Relaxed surfaces of BaC2N2S2 (C2/c)

Miller indices refer to the conventional cell with roughly a = 10.8 Å, b = 6.8 Å, c = 8.7 Å, beta = 92.0°. A slab's termination, or an adsorbate's site, needn't be the most stable one. Unless it was free, the lattice is the bulk crystal's, which may come from another functional.

A (100) slab (4 Ba, 8 C, 8 N and 8 S atoms), relaxed in r2SCAN:
28
Lattice="6.86 0 0 0 8.5411 0 0 0 25.2207" pbc="T T F"
S 3.323 2.678 7.92
S 3.537 6.949 7.92
C 4.563 3.379 8.673
C 2.297 7.65 8.673
N 5.515 3.87 9.186
N 1.345 8.14 9.186
Ba 0.789 2.224 9.999
Ba 6.071 6.495 9.999
N 5.369 0.625 10.65
N 1.491 4.895 10.65
C 4.452 1.041 11.261
C 2.408 5.311 11.261
S 3.203 1.633 12.12
S 3.657 5.903 12.12
S 6.633 2.838 13.101
S 0.227 7.108 13.101
C 1.022 3.43 13.96
C 5.838 7.7 13.96
N 1.939 3.845 14.571
N 4.921 8.116 14.571
Ba 4.219 2.246 15.222
Ba 2.641 6.516 15.222
N 2.085 0.6 16.035
N 4.775 4.871 16.035
C 1.133 1.091 16.547
C 5.727 5.361 16.547
S 6.753 1.792 17.301
S 0.107 6.062 17.301

A (100) slab (6 Ba, 12 C, 12 N and 12 S atoms), relaxed in r2SCAN with the first 18 atoms held:
42
Lattice="6.86 0 0 0 8.5411 0 0 0 30.4421" pbc="T T F"
S 3.167 1.613 12.099
S 3.693 5.884 12.099
S 6.597 2.857 13.121
S 0.263 7.127 13.121
C 0.988 3.464 13.964
C 5.872 7.735 13.964
N 1.905 3.892 14.567
N 4.955 8.162 14.567
Ba 4.141 2.255 15.221
Ba 2.719 6.526 15.221
N 1.905 0.618 15.875
N 4.955 4.889 15.875
C 0.988 1.046 16.478
C 5.872 5.316 16.478
S 6.597 1.653 17.321
S 0.263 5.924 17.321
S 3.167 2.897 18.343
S 3.693 7.167 18.343
S 3.321 2.719 7.914
S 3.539 6.99 7.914
C 4.563 3.422 8.661
C 2.297 7.693 8.661
N 5.517 3.916 9.167
N 1.343 8.187 9.167
Ba 0.773 2.262 9.99
Ba 6.087 6.533 9.99
N 5.368 0.656 10.649
N 1.492 4.926 10.649
C 4.436 1.052 11.251
C 2.424 5.323 11.251
C 4.436 3.458 19.192
C 2.424 7.728 19.192
N 5.368 3.854 19.793
N 1.492 8.125 19.793
Ba 0.773 2.248 20.452
Ba 6.087 6.519 20.452
N 5.517 0.594 21.275
N 1.343 4.864 21.275
C 4.563 1.088 21.781
C 2.297 5.358 21.781
S 3.321 1.791 22.528
S 3.539 6.061 22.528
